Relaxed point defects in CaWN2 (P63/mmc)

Each is one defect in a periodic cell, named by the atoms that it adds and removes. Nearby atoms may have rearranged, and its site needn't be the most stable one. Unless it was free, the lattice is the bulk crystal's, which may come from another functional.

W in place of one Ca atom (Ca23N48W25, charge +1, atomic moments summing to 0.9 μB), relaxed in r2SCAN:
96
Lattice="9.0432 5.2211 0 0 10.4422 0 0 0 11.4059" pbc="T T T"
N 0 3.48 1.595
N 3.011 3.477 1.591
N 7.617 6.042 1.561
N 1.507 6.097 1.593
N 4.526 6.089 1.592
N 3.014 8.702 1.596
N 6.034 8.699 1.591
N 0 8.8 1.562
N 1.421 11.259 1.558
N 4.518 11.309 1.593
N 7.538 11.317 1.592
N 6.03 13.923 1.596
W 0.002 1.74 2.849
W 1.511 4.349 2.843
W 4.524 4.349 2.843
W 0.003 6.963 2.835
W 3.018 6.961 2.843
W 6.033 6.959 2.834
W 4.525 9.57 2.842
W 7.54 9.571 2.843
W 3.015 12.18 2.833
W 6.032 12.181 2.844
W 1.511 9.569 2.851
W 7.537 14.791 2.851
N 0 3.479 4.099
N 3.014 3.476 4.094
N 6.03 3.481 4.101
N 1.505 6.093 4.094
N 4.526 6.092 4.094
N 7.535 6.092 4.092
N 0 8.699 4.093
N 3.015 8.701 4.1
N 6.03 8.698 4.094
N 1.51 11.313 4.09
N 4.518 11.313 4.094
N 7.54 11.315 4.095
Ca 0 0.001 5.7
Ca 1.506 2.61 5.699
Ca 4.521 2.611 5.7
Ca 0 5.222 5.7
Ca 3.014 5.221 5.7
Ca 6.03 5.222 5.701
Ca 1.507 7.833 5.7
Ca 4.521 7.832 5.7
Ca 7.536 7.831 5.7
Ca 3.013 10.442 5.698
Ca 6.029 10.443 5.7
Ca 7.536 13.054 5.701
N 3.013 1.741 7.298
N 1.503 4.349 7.304
N 4.524 4.351 7.305
N 7.533 4.351 7.308
N -0.001 6.964 7.3
N 3.012 6.966 7.305
N 6.027 6.963 7.299
N 9.042 6.965 7.307
N 1.508 9.573 7.307
N 4.517 9.572 7.305
N 7.538 9.571 7.305
N 6.029 12.189 7.305
W 1.505 0.873 8.548
W 7.531 6.095 8.548
W 9.041 13.925 8.55
W 3.011 3.484 8.555
W 6.028 3.485 8.565
W 1.503 6.093 8.556
W 4.517 6.094 8.556
W 3.009 8.706 8.565
W 6.025 8.704 8.556
W 9.04 8.701 8.564
W 4.519 11.316 8.555
W 7.532 11.315 8.556
N 3.013 1.742 9.802
N 1.504 4.347 9.807
N 4.525 4.355 9.807
N 7.622 4.405 9.841
N 9.042 6.863 9.838
N 3.009 6.965 9.807
N 6.028 6.963 9.803
N 1.426 9.623 9.838
N 4.517 9.576 9.807
N 7.535 9.567 9.806
N 6.032 12.188 9.808
N 9.042 12.185 9.803
W -0.001 0.002 11.402
Ca 1.495 2.591 11.401
Ca 4.522 2.611 11.403
Ca 0 5.222 11.403
Ca 3.013 5.221 11.403
Ca 6.049 5.221 11.404
Ca 4.521 7.832 11.403
Ca 7.548 7.812 11.403
Ca 1.495 7.852 11.402
Ca 2.994 10.444 11.401
Ca 6.03 10.443 11.402
Ca 7.548 13.074 11.404

One Ca vacancy (Ca47N96W48, charge -2), relaxed in r2SCAN:
191
Lattice="13.5649 -2.6106 0 4.5216 13.0528 0 6.0288 -5.2211 11.4059" pbc="T T T"
Ca 12.142 -0.144 0.001
Ca 2.848 0 0.001
Ca 5.996 -0.004 0.001
Ca 9.069 -0.021 0.002
Ca 1.423 2.468 0.001
Ca 4.486 2.592 0.002
Ca 7.533 2.601 0.001
Ca 10.572 2.575 0.001
Ca 13.571 2.579 0
Ca 2.994 5.195 0.001
Ca 6.017 5.224 0
Ca 9.043 5.221 0
Ca 12.069 5.219 0
Ca 15.093 5.247 0
Ca 10.554 7.842 -0.001
Ca 4.515 7.864 0.001
Ca 7.514 7.868 -0.001
Ca 16.663 7.975 0
Ca 12.091 10.446 0
Ca 15.239 10.443 0
Ca 5.945 10.587 -0.001
N 9.073 -1.752 1.594
N 10.575 0.85 1.594
N 4.494 0.859 1.596
N 7.537 0.862 1.59
N 13.566 0.856 1.608
N 2.99 3.465 1.597
N 6.021 3.477 1.592
N 9.047 3.475 1.589
N 12.063 3.477 1.594
N 15.07 3.485 1.595
N 4.514 6.097 1.591
N 7.532 6.098 1.588
N 10.552 6.092 1.59
N 13.569 6.097 1.594
N 16.583 6.123 1.595
N 6.021 8.734 1.593
N 9.041 8.708 1.591
N 12.065 8.702 1.592
N 15.089 8.712 1.606
N 7.521 11.322 1.606
N 10.552 11.31 1.592
N 12.078 -1.749 1.662
N 1.491 0.863 1.663
N 18.087 8.725 1.662
W 7.542 -0.873 2.846
W 6.023 1.737 2.847
W 9.047 1.734 2.846
W 4.515 4.349 2.849
W 10.55 4.348 2.845
W 7.534 4.35 2.844
W 13.566 4.352 2.85
W 16.579 4.359 2.849
W 6.024 6.97 2.846
W 9.04 6.963 2.843
W 12.059 6.963 2.846
W 10.551 9.574 2.845
W 15.063 -3.473 2.877
W 4.517 -0.869 2.853
W 10.558 -0.873 2.87
W 13.566 -0.879 2.878
W 3.009 1.739 2.873
W 12.061 1.736 2.854
W 15.071 1.739 2.856
W 15.076 6.968 2.854
W 18.085 6.971 2.87
W 7.531 9.578 2.852
W 13.571 9.574 2.852
W 16.59 9.58 2.877
N 3.018 -1.741 4.116
N 6.032 -1.741 4.101
N 9.042 -1.742 4.109
N 12.056 -1.736 4.141
N 15.076 -1.736 4.143
N 4.528 0.869 4.113
N 7.537 0.868 4.1
N 10.551 0.874 4.111
N 13.566 0.877 4.12
N 16.581 0.879 4.115
N 6.029 3.481 4.102
N 9.042 3.477 4.098
N 12.057 3.481 4.104
N 15.073 3.486 4.107
N 18.086 3.484 4.102
N 7.533 6.092 4.097
N 10.548 6.089 4.096
N 13.563 6.092 4.104
N 16.574 6.092 4.112
N 6.03 8.702 4.109
N 9.043 8.702 4.098
N 12.058 8.702 4.099
N 15.069 8.702 4.115
N 18.086 8.701 4.141
Ca 4.521 -2.612 5.697
Ca 7.539 -2.614 5.697
Ca 10.551 -2.612 5.708
Ca 13.565 -2.609 5.719
Ca 16.58 -2.613 5.71
Ca 6.032 -0.006 5.703
Ca 9.048 -0.004 5.701
Ca 12.061 0.002 5.709
Ca 15.072 0.005 5.712
Ca 18.087 -0.001 5.706
Ca 7.536 2.604 5.7
Ca 10.551 2.608 5.702
Ca 13.565 2.614 5.704
Ca 16.579 2.618 5.706
Ca 6.029 5.223 5.7
Ca 9.043 5.217 5.694
Ca 12.054 5.219 5.697
Ca 15.068 5.226 5.705
Ca 18.083 5.228 5.704
Ca 7.535 7.834 5.696
Ca 10.55 7.83 5.687
Ca 13.564 7.834 5.698
Ca 16.576 7.836 5.709
Ca 19.594 7.834 5.71
N 6.029 -3.48 7.266
N 9.046 -3.48 7.291
N 12.057 -3.48 7.307
N 15.073 -3.48 7.308
N 18.085 -3.48 7.297
N 7.541 -0.87 7.294
N 10.552 -0.87 7.303
N 13.567 -0.867 7.311
N 16.582 -0.87 7.309
N 6.03 1.738 7.304
N 9.042 1.735 7.299
N 12.059 1.74 7.302
N 15.074 1.745 7.308
N 18.087 1.741 7.305
N 7.534 4.343 7.291
N 10.549 4.344 7.287
N 13.564 4.347 7.295
N 16.578 4.354 7.306
N 19.587 4.353 7.293
N 9.039 6.957 7.264
N 12.059 6.958 7.266
N 15.074 6.964 7.297
N 18.083 6.963 7.305
N 21.098 6.963 7.291
W 7.526 -4.358 8.53
W 6.03 -1.75 8.537
W 21.107 3.483 8.534
W 10.549 6.1 8.528
W 13.557 6.095 8.537
W 9.052 8.695 8.529
W 10.544 -4.352 8.555
W 13.564 -4.353 8.561
W 16.584 -4.356 8.555
W 9.039 -1.746 8.553
W 12.056 -1.741 8.561
W 15.075 -1.742 8.563
W 18.091 -1.748 8.561
W 7.536 0.863 8.557
W 10.549 0.87 8.557
W 13.565 0.873 8.561
W 16.582 0.871 8.562
W 19.6 0.872 8.558
W 9.045 3.483 8.55
W 12.055 3.486 8.552
W 15.068 3.488 8.561
W 18.093 3.485 8.559
W 16.574 6.095 8.56
W 19.598 6.091 8.553
N 6.028 -3.503 9.745
N 22.624 4.359 9.743
N 12.038 6.971 9.745
N 13.563 -6.088 9.815
N 16.594 -6.101 9.801
N 9.026 -3.49 9.8
N 12.05 -3.481 9.815
N 15.074 -3.487 9.815
N 18.095 -3.512 9.813
N 7.533 -0.901 9.811
N 10.546 -0.875 9.812
N 13.563 -0.87 9.817
N 16.584 -0.876 9.818
N 19.602 -0.876 9.815
N 9.045 1.736 9.811
N 12.052 1.745 9.812
N 15.068 1.747 9.817
N 18.095 1.744 9.815
N 21.125 1.756 9.809
N 10.549 4.366 9.798
N 13.54 4.372 9.812
N 16.579 4.359 9.816
N 19.621 4.362 9.811
N 15.042 6.973 9.813
Ca 19.629 2.63 11.404
Ca 15.046 5.242 11.405
